Relaxed structures from a DFT study of an adlayer of atomic F on N-terminated ε-TaN(10-11)

They can include metastable forms and reference structures, such as a clean host or a free molecule. Learned potentials proposed many of the starting structures, and made any amorphous part.

A slab (F16N48Ta48), relaxed in rev-vdW-DF2 with the first 56 atoms held:
112
Lattice="10.7408 0 0 0 10.4199 0 0 0 25" pbc="T T F"
N 3.712 1.023 6
N 9.083 3.628 6
N 3.712 6.233 6
N 9.083 8.838 6
Ta 5.541 0 6.553
Ta 0.17 2.605 6.553
Ta 5.541 5.21 6.553
Ta 0.17 7.815 6.553
Ta 2.224 0 6.961
N 7.594 0.559 6.961
Ta 7.594 2.605 6.961
N 2.224 3.164 6.961
Ta 2.224 5.21 6.961
N 7.594 5.769 6.961
Ta 7.594 7.815 6.961
N 2.224 8.374 6.961
Ta 9.648 0 7.369
Ta 4.277 2.605 7.369
Ta 9.648 5.21 7.369
Ta 4.277 7.815 7.369
N 0.735 1.023 7.922
N 6.106 3.628 7.922
N 0.735 6.233 7.922
N 6.106 8.838 7.922
N 5.292 1.023 8.447
N 10.662 3.628 8.447
N 5.292 6.233 8.447
N 10.662 8.838 8.447
Ta 7.12 0 9
Ta 1.75 2.605 9
Ta 7.12 5.21 9
Ta 1.75 7.815 9
Ta 3.803 0 9.408
N 9.174 0.559 9.408
Ta 9.174 2.605 9.408
N 3.803 3.164 9.408
Ta 3.803 5.21 9.408
N 9.174 5.769 9.408
Ta 9.174 7.815 9.408
N 3.803 8.374 9.408
Ta 0.486 0 9.816
Ta 5.857 2.605 9.816
Ta 0.486 5.21 9.816
Ta 5.857 7.815 9.816
N 2.315 1.023 10.369
N 7.685 3.628 10.369
N 2.315 6.233 10.369
N 7.685 8.838 10.369
N 6.872 1.023 10.894
N 1.501 3.628 10.894
N 6.872 6.233 10.894
N 1.501 8.838 10.894
Ta 8.7 0 11.447
Ta 3.33 2.605 11.447
Ta 8.7 5.21 11.447
Ta 3.33 7.815 11.447
N 5.371 3.166 11.841
Ta 0.002 7.828 11.833
N 5.406 8.383 11.833
Ta 5.359 10.415 11.787
N 0.054 0.592 11.854
Ta 0.028 2.652 11.909
Ta 5.388 5.199 11.857
N 0.012 5.797 11.894
Ta 7.432 2.608 12.221
Ta 2.122 10.385 12.235
Ta 2.074 5.226 12.263
Ta 7.444 7.792 12.271
N 3.911 1.006 12.759
N 9.18 3.657 12.755
N 3.889 6.205 12.819
N 9.24 8.826 12.788
N 8.523 0.975 13.325
N 3.242 8.821 13.387
N 2.995 3.509 13.501
N 8.455 6.155 13.484
Ta 4.968 2.521 13.847
Ta 10.359 5.013 13.834
Ta 5.002 7.708 13.847
Ta 10.405 10.289 13.799
N 1.608 0.579 14.186
N 0.134 2.902 14.154
N 6.98 3.117 14.209
N 1.568 5.855 14.244
N 6.941 8.595 14.239
Ta 8.856 2.337 14.653
Ta 6.909 5.14 14.66
Ta 3.619 5.165 14.697
Ta 8.886 7.838 14.69
Ta 3.509 10.392 14.704
N 0.069 8.571 14.789
N 5.407 0.778 14.89
Ta 1.836 2.404 15.041
N 5.325 6.183 15.091
F 9.08 4.254 15.474
F 10.001 0.837 15.58
F 4.609 3.512 15.637
F 10.222 6.269 15.64
Ta 1.307 7.35 15.621
F 4.787 8.846 15.697
Ta 6.625 9.994 15.695
F 7.82 6.677 15.949
F 2.365 9.023 15.981
F 7.711 1.262 16.088
F 2.412 4.176 16.056
F 3.125 6.626 16.227
F 8.505 9.17 16.275
F 2.975 1.107 16.358
F 6.827 4.441 16.434
F 0.852 2.432 16.669
F 0.859 7.173 17.421
F 6.194 9.753 17.496

A slab (F16N48Ta48), relaxed in rev-vdW-DF2 with the first 56 atoms held:
112
Lattice="10.7408 0 0 0 10.4199 0 0 0 25" pbc="T T F"
N 3.712 1.023 6
N 9.083 3.628 6
N 3.712 6.233 6
N 9.083 8.838 6
Ta 5.541 0 6.553
Ta 0.17 2.605 6.553
Ta 5.541 5.21 6.553
Ta 0.17 7.815 6.553
Ta 2.224 0 6.961
N 7.594 0.559 6.961
Ta 7.594 2.605 6.961
N 2.224 3.164 6.961
Ta 2.224 5.21 6.961
N 7.594 5.769 6.961
Ta 7.594 7.815 6.961
N 2.224 8.374 6.961
Ta 9.648 0 7.369
Ta 4.277 2.605 7.369
Ta 9.648 5.21 7.369
Ta 4.277 7.815 7.369
N 0.735 1.023 7.922
N 6.106 3.628 7.922
N 0.735 6.233 7.922
N 6.106 8.838 7.922
N 5.292 1.023 8.447
N 10.662 3.628 8.447
N 5.292 6.233 8.447
N 10.662 8.838 8.447
Ta 7.12 0 9
Ta 1.75 2.605 9
Ta 7.12 5.21 9
Ta 1.75 7.815 9
Ta 3.803 0 9.408
N 9.174 0.559 9.408
Ta 9.174 2.605 9.408
N 3.803 3.164 9.408
Ta 3.803 5.21 9.408
N 9.174 5.769 9.408
Ta 9.174 7.815 9.408
N 3.803 8.374 9.408
Ta 0.486 0 9.816
Ta 5.857 2.605 9.816
Ta 0.486 5.21 9.816
Ta 5.857 7.815 9.816
N 2.315 1.023 10.369
N 7.685 3.628 10.369
N 2.315 6.233 10.369
N 7.685 8.838 10.369
N 6.872 1.023 10.894
N 1.501 3.628 10.894
N 6.872 6.233 10.894
N 1.501 8.838 10.894
Ta 8.7 0 11.447
Ta 3.33 2.605 11.447
Ta 8.7 5.21 11.447
Ta 3.33 7.815 11.447
N 0.024 0.538 11.82
Ta 0.002 2.586 11.826
Ta 5.377 0.038 11.852
N 5.403 3.197 11.86
Ta 5.399 5.255 11.877
N 0.033 5.75 11.863
Ta 0.025 7.789 11.872
N 5.398 8.424 11.886
Ta 7.478 2.583 12.233
Ta 2.085 10.389 12.246
Ta 2.126 5.194 12.275
Ta 7.439 7.802 12.266
N 3.853 6.298 12.667
N 3.854 1.03 12.774
N 9.262 3.606 12.789
N 9.257 8.793 12.824
N 8.501 0.941 13.362
N 3.1 3.573 13.434
N 8.385 6.076 13.515
N 3.093 8.773 13.452
Ta 5.024 2.515 13.822
Ta 4.957 7.604 13.796
Ta 10.372 10.351 13.848
Ta 10.375 5.116 13.879
N 1.586 0.626 14.19
Ta 1.43 2.594 14.217
N 7.004 3.167 14.188
N 5.272 5.306 14.248
N 6.926 8.399 14.239
N 1.66 5.672 14.28
N 5.476 0.698 14.599
Ta 1.523 7.75 14.63
Ta 8.942 2.483 14.684
Ta 8.999 7.748 14.706
Ta 3.517 0.044 14.776
N 10.638 3.492 15.048
Ta 7.06 5.031 14.976
N 10.675 8.774 15.077
Ta 3.395 4.936 15.186
F 3.646 6.967 15.336
F 10.043 0.978 15.632
F 9.981 6.137 15.63
F 4.872 8.895 15.625
Ta 6.695 9.967 15.555
F 4.63 3.244 15.677
F 2.249 3.465 15.948
F 2.417 9.181 15.895
F 7.672 1.259 15.99
F 7.766 6.743 16.03
F 8.351 3.881 16.176
F 8.49 9.239 16.177
F 1.435 7.021 16.403
F 3.411 0.927 16.454
F 6.218 5.035 16.663
F 3.576 5.224 17.007
F 6.23 9.862 17.352

A slab (F18N48Ta48), relaxed in rev-vdW-DF2 with the first 56 atoms held:
114
Lattice="10.7408 0 0 0 10.4199 0 0 0 25" pbc="T T F"
N 3.712 1.023 6
N 9.083 3.628 6
N 3.712 6.233 6
N 9.083 8.838 6
Ta 5.541 0 6.553
Ta 0.17 2.605 6.553
Ta 5.541 5.21 6.553
Ta 0.17 7.815 6.553
Ta 2.224 0 6.961
N 7.594 0.559 6.961
Ta 7.594 2.605 6.961
N 2.224 3.164 6.961
Ta 2.224 5.21 6.961
N 7.594 5.769 6.961
Ta 7.594 7.815 6.961
N 2.224 8.374 6.961
Ta 9.648 0 7.369
Ta 4.277 2.605 7.369
Ta 9.648 5.21 7.369
Ta 4.277 7.815 7.369
N 0.735 1.023 7.922
N 6.106 3.628 7.922
N 0.735 6.233 7.922
N 6.106 8.838 7.922
N 5.292 1.023 8.447
N 10.662 3.628 8.447
N 5.292 6.233 8.447
N 10.662 8.838 8.447
Ta 7.12 0 9
Ta 1.75 2.605 9
Ta 7.12 5.21 9
Ta 1.75 7.815 9
Ta 3.803 0 9.408
N 9.174 0.559 9.408
Ta 9.174 2.605 9.408
N 3.803 3.164 9.408
Ta 3.803 5.21 9.408
N 9.174 5.769 9.408
Ta 9.174 7.815 9.408
N 3.803 8.374 9.408
Ta 0.486 0 9.816
Ta 5.857 2.605 9.816
Ta 0.486 5.21 9.816
Ta 5.857 7.815 9.816
N 2.315 1.023 10.369
N 7.685 3.628 10.369
N 2.315 6.233 10.369
N 7.685 8.838 10.369
N 6.872 1.023 10.894
N 1.501 3.628 10.894
N 6.872 6.233 10.894
N 1.501 8.838 10.894
Ta 8.7 0 11.447
Ta 3.33 2.605 11.447
Ta 8.7 5.21 11.447
Ta 3.33 7.815 11.447
N 0.042 5.764 11.821
Ta 5.407 0.009 11.877
N 0.049 0.584 11.855
Ta 0.013 2.65 11.937
N 5.392 3.188 11.881
Ta 5.421 5.244 11.915
Ta 0.015 7.802 11.852
N 5.392 8.38 11.907
Ta 7.453 2.588 12.239
Ta 2.109 5.219 12.204
Ta 2.079 10.382 12.236
Ta 7.454 7.815 12.258
N 3.844 0.998 12.716
N 9.171 3.672 12.808
N 3.848 6.246 12.767
N 9.255 8.812 12.82
N 8.592 0.994 13.316
N 8.516 6.203 13.293
N 3.082 8.741 13.42
N 3.134 3.48 13.58
Ta 5.056 2.322 13.806
Ta 10.397 5.14 13.758
Ta 5.04 7.602 13.838
Ta 10.388 10.272 13.868
N 1.589 0.642 14.184
N 5.517 5.352 14.153
N 1.635 5.709 14.169
N 0.192 3.117 14.284
N 6.99 3.114 14.285
N 6.935 8.294 14.322
N 5.516 0.424 14.427
Ta 8.951 2.437 14.602
Ta 1.523 7.741 14.61
Ta 8.921 7.661 14.633
Ta 3.548 10.374 14.676
Ta 3.585 5.057 14.762
Ta 1.85 2.388 15.079
N 10.631 8.705 15.054
F 3.579 7.018 15.353
F 10.042 0.988 15.577
F 9.927 6.073 15.562
F 4.866 3.167 15.675
Ta 6.638 4.495 15.732
F 4.793 8.888 15.675
F 2.388 9.222 15.893
Ta 6.641 9.879 15.933
F 7.681 1.187 15.984
F 7.521 6.194 16.008
F 8.661 3.897 16.071
F 8.531 9.289 16.098
F 2.618 4.114 16.208
F 3.2 1.173 16.296
F 1.394 6.989 16.371
F 4.929 5.366 16.502
F 1.012 2.33 16.764
F 5.635 0.416 17.188
F 6.556 8.489 17.213
F 6.563 3.69 17.421

A slab (F18N48Ta48), relaxed in rev-vdW-DF2 with the first 56 atoms held:
114
Lattice="10.7408 0 0 0 10.4199 0 0 0 25" pbc="T T F"
N 3.712 1.023 6
N 9.083 3.628 6
N 3.712 6.233 6
N 9.083 8.838 6
Ta 5.541 0 6.553
Ta 0.17 2.605 6.553
Ta 5.541 5.21 6.553
Ta 0.17 7.815 6.553
Ta 2.224 0 6.961
N 7.594 0.559 6.961
Ta 7.594 2.605 6.961
N 2.224 3.164 6.961
Ta 2.224 5.21 6.961
N 7.594 5.769 6.961
Ta 7.594 7.815 6.961
N 2.224 8.374 6.961
Ta 9.648 0 7.369
Ta 4.277 2.605 7.369
Ta 9.648 5.21 7.369
Ta 4.277 7.815 7.369
N 0.735 1.023 7.922
N 6.106 3.628 7.922
N 0.735 6.233 7.922
N 6.106 8.838 7.922
N 5.292 1.023 8.447
N 10.662 3.628 8.447
N 5.292 6.233 8.447
N 10.662 8.838 8.447
Ta 7.12 0 9
Ta 1.75 2.605 9
Ta 7.12 5.21 9
Ta 1.75 7.815 9
Ta 3.803 0 9.408
N 9.174 0.559 9.408
Ta 9.174 2.605 9.408
N 3.803 3.164 9.408
Ta 3.803 5.21 9.408
N 9.174 5.769 9.408
Ta 9.174 7.815 9.408
N 3.803 8.374 9.408
Ta 0.486 0 9.816
Ta 5.857 2.605 9.816
Ta 0.486 5.21 9.816
Ta 5.857 7.815 9.816
N 2.315 1.023 10.369
N 7.685 3.628 10.369
N 2.315 6.233 10.369
N 7.685 8.838 10.369
N 6.872 1.023 10.894
N 1.501 3.628 10.894
N 6.872 6.233 10.894
N 1.501 8.838 10.894
Ta 8.7 0 11.447
Ta 3.33 2.605 11.447
Ta 8.7 5.21 11.447
Ta 3.33 7.815 11.447
N 0.037 0.556 11.817
Ta 0.021 2.589 11.831
N 5.388 3.166 11.841
Ta 5.38 5.207 11.846
Ta 10.724 7.829 11.781
Ta 5.407 0.009 11.914
N 0.006 5.793 11.873
N 5.408 8.369 11.854
Ta 7.474 2.602 12.231
Ta 2.111 10.416 12.215
Ta 2.055 5.192 12.264
Ta 7.502 7.793 12.314
N 3.916 1.052 12.747
N 9.262 8.869 12.703
N 9.293 3.614 12.776
N 3.851 6.208 12.801
N 8.526 1.015 13.343
N 3.048 3.56 13.41
N 8.519 6.244 13.486
N 2.888 8.68 13.474
Ta 5.003 7.738 13.832
Ta 10.301 10.323 13.781
Ta 5.037 2.562 13.874
Ta 10.339 5.033 13.92
N 1.526 0.518 14.125
N 6.964 3.203 14.123
N 1.5 5.902 14.2
Ta 6.874 5.206 14.306
N 5.041 9.752 14.305
N 6.998 8.308 14.351
Ta 1.575 2.525 14.56
Ta 3.651 5.165 14.662
Ta 8.949 2.454 14.766
N 10.571 8.51 14.87
Ta 3.138 10.024 14.904
N 5.32 6.16 15.019
N 10.701 3.46 15.061
F 3.632 1.658 15.188
Ta 8.694 7.777 15.243
F 6.034 1.323 15.326
F 8.615 4.454 15.306
F 10.057 0.871 15.572
F 4.848 3.715 15.63
Ta 1.186 7.32 15.574
F 10.165 6.177 15.745
F 3.195 6.988 15.825
F 8.253 9.835 15.771
F 2.455 4.161 15.927
Ta 6.248 9.789 15.918
F 7.583 6.305 16.017
F 1.57 1.773 16.344
F 2.028 9.072 16.288
F 8.21 2.223 16.47
F 4.255 10.085 16.631
F 5.927 8.219 16.88
F 8.922 7.967 17.102
F 1.078 6.835 17.369
F 6.582 0.281 17.524

A slab (F18N48Ta48), relaxed in rev-vdW-DF2 with the first 56 atoms held:
114
Lattice="10.7408 0 0 0 10.4199 0 0 0 25" pbc="T T F"
N 3.712 1.023 6
N 9.083 3.628 6
N 3.712 6.233 6
N 9.083 8.838 6
Ta 5.541 0 6.553
Ta 0.17 2.605 6.553
Ta 5.541 5.21 6.553
Ta 0.17 7.815 6.553
Ta 2.224 0 6.961
N 7.594 0.559 6.961
Ta 7.594 2.605 6.961
N 2.224 3.164 6.961
Ta 2.224 5.21 6.961
N 7.594 5.769 6.961
Ta 7.594 7.815 6.961
N 2.224 8.374 6.961
Ta 9.648 0 7.369
Ta 4.277 2.605 7.369
Ta 9.648 5.21 7.369
Ta 4.277 7.815 7.369
N 0.735 1.023 7.922
N 6.106 3.628 7.922
N 0.735 6.233 7.922
N 6.106 8.838 7.922
N 5.292 1.023 8.447
N 10.662 3.628 8.447
N 5.292 6.233 8.447
N 10.662 8.838 8.447
Ta 7.12 0 9
Ta 1.75 2.605 9
Ta 7.12 5.21 9
Ta 1.75 7.815 9
Ta 3.803 0 9.408
N 9.174 0.559 9.408
Ta 9.174 2.605 9.408
N 3.803 3.164 9.408
Ta 3.803 5.21 9.408
N 9.174 5.769 9.408
Ta 9.174 7.815 9.408
N 3.803 8.374 9.408
Ta 0.486 0 9.816
Ta 5.857 2.605 9.816
Ta 0.486 5.21 9.816
Ta 5.857 7.815 9.816
N 2.315 1.023 10.369
N 7.685 3.628 10.369
N 2.315 6.233 10.369
N 7.685 8.838 10.369
N 6.872 1.023 10.894
N 1.501 3.628 10.894
N 6.872 6.233 10.894
N 1.501 8.838 10.894
Ta 8.7 0 11.447
Ta 3.33 2.605 11.447
Ta 8.7 5.21 11.447
Ta 3.33 7.815 11.447
Ta 5.386 10.414 11.825
N 0.055 0.59 11.869
Ta 0.019 2.641 11.939
N 5.392 3.155 11.891
Ta 5.427 5.218 11.924
N 0.059 5.777 11.862
Ta 0.042 7.846 11.892
N 5.389 8.375 11.895
Ta 7.446 2.563 12.245
Ta 2.132 5.199 12.22
Ta 2.078 10.39 12.241
Ta 7.48 7.801 12.262
N 3.87 0.955 12.738
N 3.852 6.213 12.735
N 9.205 8.887 12.663
N 9.167 3.659 12.803
N 8.609 0.981 13.309
N 8.515 6.168 13.362
N 3.095 8.672 13.525
N 3.109 3.465 13.594
Ta 4.998 2.314 13.847
Ta 10.424 5.1 13.789
Ta 4.965 7.571 13.844
Ta 10.319 10.176 13.775
N 5.501 5.116 14.141
N 10.66 7.792 14.118
N 1.575 0.503 14.225
N 0.237 3.113 14.209
N 1.64 5.68 14.197
N 6.999 2.97 14.293
N 6.945 8.186 14.281
N 5.492 0.358 14.628
Ta 9.013 2.424 14.575
Ta 3.527 10.323 14.75
Ta 3.605 5.192 14.816
Ta 8.708 7.326 14.897
Ta 1.714 7.585 14.911
Ta 1.897 2.345 15.039
F 8.951 9.415 15.26
F 10.122 0.988 15.509
F 9.928 5.766 15.703
Ta 6.741 9.751 15.73
Ta 6.558 4.199 15.808
F 4.969 8.45 15.77
F 5.034 2.807 15.878
F 7.717 0.989 16.042
F 7.502 5.905 15.963
F 2.635 9.085 16.084
F 8.587 3.609 16.202
F 2.813 3.882 16.154
F 2.763 6.444 16.3
F 3.07 1.084 16.369
F 4.951 5.271 16.498
F 0.64 7.781 16.498
F 0.952 2.466 16.678
F 7.756 8.145 16.713
F 6.011 9.954 17.429
F 6.575 3.696 17.619

A slab (F18N48Ta48), relaxed in rev-vdW-DF2 with the first 56 atoms held:
114
Lattice="10.7408 0 0 0 10.4199 0 0 0 25" pbc="T T F"
N 3.712 1.023 6
N 9.083 3.628 6
N 3.712 6.233 6
N 9.083 8.838 6
Ta 5.541 0 6.553
Ta 0.17 2.605 6.553
Ta 5.541 5.21 6.553
Ta 0.17 7.815 6.553
Ta 2.224 0 6.961
N 7.594 0.559 6.961
Ta 7.594 2.605 6.961
N 2.224 3.164 6.961
Ta 2.224 5.21 6.961
N 7.594 5.769 6.961
Ta 7.594 7.815 6.961
N 2.224 8.374 6.961
Ta 9.648 0 7.369
Ta 4.277 2.605 7.369
Ta 9.648 5.21 7.369
Ta 4.277 7.815 7.369
N 0.735 1.023 7.922
N 6.106 3.628 7.922
N 0.735 6.233 7.922
N 6.106 8.838 7.922
N 5.292 1.023 8.447
N 10.662 3.628 8.447
N 5.292 6.233 8.447
N 10.662 8.838 8.447
Ta 7.12 0 9
Ta 1.75 2.605 9
Ta 7.12 5.21 9
Ta 1.75 7.815 9
Ta 3.803 0 9.408
N 9.174 0.559 9.408
Ta 9.174 2.605 9.408
N 3.803 3.164 9.408
Ta 3.803 5.21 9.408
N 9.174 5.769 9.408
Ta 9.174 7.815 9.408
N 3.803 8.374 9.408
Ta 0.486 0 9.816
Ta 5.857 2.605 9.816
Ta 0.486 5.21 9.816
Ta 5.857 7.815 9.816
N 2.315 1.023 10.369
N 7.685 3.628 10.369
N 2.315 6.233 10.369
N 7.685 8.838 10.369
N 6.872 1.023 10.894
N 1.501 3.628 10.894
N 6.872 6.233 10.894
N 1.501 8.838 10.894
Ta 8.7 0 11.447
Ta 3.33 2.605 11.447
Ta 8.7 5.21 11.447
Ta 3.33 7.815 11.447
N 0.04 0.558 11.822
N 0.041 5.768 11.822
Ta 5.428 0.026 11.915
Ta 0.011 2.603 11.862
N 5.399 3.177 11.912
Ta 5.428 5.236 11.916
Ta 0.011 7.813 11.862
N 5.399 8.387 11.912
Ta 2.081 5.189 12.222
Ta 2.081 10.4 12.222
Ta 7.468 2.592 12.254
Ta 7.469 7.803 12.254
N 3.828 1.034 12.741
N 3.828 6.244 12.742
N 9.26 3.635 12.819
N 9.261 8.844 12.819
N 8.521 1.007 13.313
N 8.521 6.218 13.313
N 3.089 3.561 13.462
N 3.088 8.771 13.462
Ta 5.056 2.31 13.802
Ta 5.058 7.521 13.803
Ta 10.37 5.181 13.851
Ta 10.37 10.392 13.851
N 5.494 0.207 14.183
N 1.59 0.551 14.162
N 5.495 5.42 14.184
N 1.59 5.76 14.162
N 6.964 3.101 14.311
N 6.965 8.311 14.312
Ta 8.96 2.531 14.644
Ta 1.45 2.582 14.604
Ta 8.96 7.741 14.643
Ta 1.449 7.791 14.604
Ta 3.522 5.059 14.78
Ta 3.521 10.268 14.781
N 10.599 3.609 15.086
N 10.599 8.819 15.087
F 3.422 1.785 15.303
F 3.421 6.995 15.303
F 9.79 0.968 15.644
F 4.857 3.36 15.616
F 9.79 6.178 15.644
F 4.858 8.568 15.618
Ta 6.552 4.543 15.813
Ta 6.552 9.753 15.814
F 2.464 4.069 16.077
F 2.465 9.28 16.079
F 7.356 1.029 16.15
F 7.356 6.238 16.152
F 8.397 3.827 16.253
F 8.398 9.039 16.252
F 1.284 1.844 16.363
F 1.284 7.053 16.363
F 4.78 0.259 16.512
F 4.779 5.471 16.512
F 6.311 3.812 17.522
F 6.311 9.023 17.523

A slab (F20N48Ta48), relaxed in rev-vdW-DF2 with the first 56 atoms held:
116
Lattice="10.7408 0 0 0 10.4199 0 0 0 25" pbc="T T F"
N 3.712 1.023 6
N 9.083 3.628 6
N 3.712 6.233 6
N 9.083 8.838 6
Ta 5.541 0 6.553
Ta 0.17 2.605 6.553
Ta 5.541 5.21 6.553
Ta 0.17 7.815 6.553
Ta 2.224 0 6.961
N 7.594 0.559 6.961
Ta 7.594 2.605 6.961
N 2.224 3.164 6.961
Ta 2.224 5.21 6.961
N 7.594 5.769 6.961
Ta 7.594 7.815 6.961
N 2.224 8.374 6.961
Ta 9.648 0 7.369
Ta 4.277 2.605 7.369
Ta 9.648 5.21 7.369
Ta 4.277 7.815 7.369
N 0.735 1.023 7.922
N 6.106 3.628 7.922
N 0.735 6.233 7.922
N 6.106 8.838 7.922
N 5.292 1.023 8.447
N 10.662 3.628 8.447
N 5.292 6.233 8.447
N 10.662 8.838 8.447
Ta 7.12 0 9
Ta 1.75 2.605 9
Ta 7.12 5.21 9
Ta 1.75 7.815 9
Ta 3.803 0 9.408
N 9.174 0.559 9.408
Ta 9.174 2.605 9.408
N 3.803 3.164 9.408
Ta 3.803 5.21 9.408
N 9.174 5.769 9.408
Ta 9.174 7.815 9.408
N 3.803 8.374 9.408
Ta 0.486 0 9.816
Ta 5.857 2.605 9.816
Ta 0.486 5.21 9.816
Ta 5.857 7.815 9.816
N 2.315 1.023 10.369
N 7.685 3.628 10.369
N 2.315 6.233 10.369
N 7.685 8.838 10.369
N 6.872 1.023 10.894
N 1.501 3.628 10.894
N 6.872 6.233 10.894
N 1.501 8.838 10.894
Ta 8.7 0 11.447
Ta 3.33 2.605 11.447
Ta 8.7 5.21 11.447
Ta 3.33 7.815 11.447
Ta 5.42 0.036 11.926
N 0.039 0.579 11.897
Ta 0.05 2.641 11.927
N 5.409 3.184 11.896
Ta 5.421 5.246 11.927
N 0.039 5.789 11.895
Ta 0.05 7.851 11.927
N 5.409 8.394 11.896
Ta 2.077 -0.001 12.228
Ta 7.447 2.604 12.228
Ta 2.078 5.209 12.228
Ta 7.448 7.814 12.228
N 3.818 1.027 12.788
N 9.189 3.632 12.789
N 3.819 6.237 12.789
N 9.189 8.842 12.788
N 8.56 0.951 13.336
N 3.191 3.556 13.336
N 8.561 6.161 13.337
N 3.191 8.765 13.337
Ta 5.057 2.365 13.808
Ta 10.43 4.97 13.808
Ta 5.059 7.574 13.809
Ta 10.427 10.179 13.809
N 5.547 0.329 14.261
N 1.595 0.48 14.283
N 0.178 2.938 14.263
N 6.965 3.086 14.283
N 5.548 5.541 14.264
N 1.596 5.691 14.283
N 0.176 8.143 14.262
N 6.966 8.295 14.283
Ta 8.906 2.355 14.592
Ta 3.536 4.959 14.594
Ta 8.904 7.561 14.596
Ta 3.533 10.167 14.594
F 10.241 0.96 15.624
F 3.48 1.65 15.596
F 4.869 3.563 15.623
F 8.846 4.249 15.608
F 10.239 6.163 15.624
F 3.477 6.859 15.601
F 4.87 8.771 15.625
F 8.852 9.468 15.591
Ta 1.399 2.136 15.673
Ta 6.768 4.737 15.676
Ta 1.397 7.344 15.674
Ta 6.769 9.953 15.671
F 7.837 1.215 16.051
F 2.466 3.819 16.051
F 7.834 6.421 16.052
F 2.463 9.027 16.052
F 5.583 0.401 16.876
F 0.215 3.007 16.877
F 5.58 5.611 16.876
F 0.208 8.215 16.874
F 1.567 0.878 17.073
F 6.927 3.48 17.078
F 1.562 6.087 17.075
F 6.942 8.694 17.07

A slab (F20N48Ta48), relaxed in rev-vdW-DF2 with the first 56 atoms held:
116
Lattice="10.7408 0 0 0 10.4199 0 0 0 25" pbc="T T F"
N 3.712 1.023 6
N 9.083 3.628 6
N 3.712 6.233 6
N 9.083 8.838 6
Ta 5.541 0 6.553
Ta 0.17 2.605 6.553
Ta 5.541 5.21 6.553
Ta 0.17 7.815 6.553
Ta 2.224 0 6.961
N 7.594 0.559 6.961
Ta 7.594 2.605 6.961
N 2.224 3.164 6.961
Ta 2.224 5.21 6.961
N 7.594 5.769 6.961
Ta 7.594 7.815 6.961
N 2.224 8.374 6.961
Ta 9.648 0 7.369
Ta 4.277 2.605 7.369
Ta 9.648 5.21 7.369
Ta 4.277 7.815 7.369
N 0.735 1.023 7.922
N 6.106 3.628 7.922
N 0.735 6.233 7.922
N 6.106 8.838 7.922
N 5.292 1.023 8.447
N 10.662 3.628 8.447
N 5.292 6.233 8.447
N 10.662 8.838 8.447
Ta 7.12 0 9
Ta 1.75 2.605 9
Ta 7.12 5.21 9
Ta 1.75 7.815 9
Ta 3.803 0 9.408
N 9.174 0.559 9.408
Ta 9.174 2.605 9.408
N 3.803 3.164 9.408
Ta 3.803 5.21 9.408
N 9.174 5.769 9.408
Ta 9.174 7.815 9.408
N 3.803 8.374 9.408
Ta 0.486 0 9.816
Ta 5.857 2.605 9.816
Ta 0.486 5.21 9.816
Ta 5.857 7.815 9.816
N 2.315 1.023 10.369
N 7.685 3.628 10.369
N 2.315 6.233 10.369
N 7.685 8.838 10.369
N 6.872 1.023 10.894
N 1.501 3.628 10.894
N 6.872 6.233 10.894
N 1.501 8.838 10.894
Ta 8.7 0 11.447
Ta 3.33 2.605 11.447
Ta 8.7 5.21 11.447
Ta 3.33 7.815 11.447
Ta 5.421 0.043 11.927
N 0.048 0.578 11.887
Ta 0.044 2.636 11.919
N 5.401 3.176 11.896
Ta 5.416 5.231 11.915
N 0.029 5.776 11.894
Ta 0.059 7.837 11.939
N 5.417 8.403 11.863
Ta 7.433 2.602 12.234
Ta 2.059 5.199 12.241
Ta 7.468 7.796 12.224
Ta 2.107 10.409 12.242
N 3.827 1.048 12.751
N 9.176 3.621 12.779
N 3.8 6.229 12.775
N 9.202 8.843 12.793
N 8.557 0.935 13.336
N 3.185 3.578 13.335
N 8.56 6.163 13.348
N 3.243 8.79 13.395
Ta 5.083 7.553 13.737
Ta 4.995 2.351 13.813
Ta 10.355 4.956 13.802
Ta 10.486 10.168 13.803
N 5.485 0.194 14.205
N 1.631 0.436 14.313
N 0.106 2.837 14.274
N 6.936 3.042 14.286
N 5.553 5.588 14.294
N 1.562 5.718 14.301
N 0.192 8.201 14.348
N 6.98 8.324 14.272
Ta 3.535 5.027 14.584
Ta 8.951 7.64 14.581
Ta 8.813 2.257 14.654
Ta 3.505 10.102 14.773
F 3.466 1.758 15.383
F 8.867 4.253 15.52
F 10.137 0.811 15.648
Ta 1.368 2.157 15.648
F 4.856 3.616 15.629
F 10.165 6.183 15.608
F 4.876 8.352 15.626
Ta 6.777 4.746 15.667
Ta 6.6 9.722 15.681
Ta 1.346 7.171 15.823
F 7.597 1.013 16.001
F 2.401 3.821 16.035
F 7.8 6.444 16.024
F 8.627 9.186 15.986
F 3.296 6.503 16.097
F 2.49 8.839 16.097
F 4.803 0.058 16.524
F 0.17 2.87 16.929
F 0.207 8.207 16.937
F 1.692 0.821 16.967
F 7.042 3.388 16.98
F 5.689 5.525 16.992
F 1.192 5.924 17.221
F 6.558 8.969 17.402
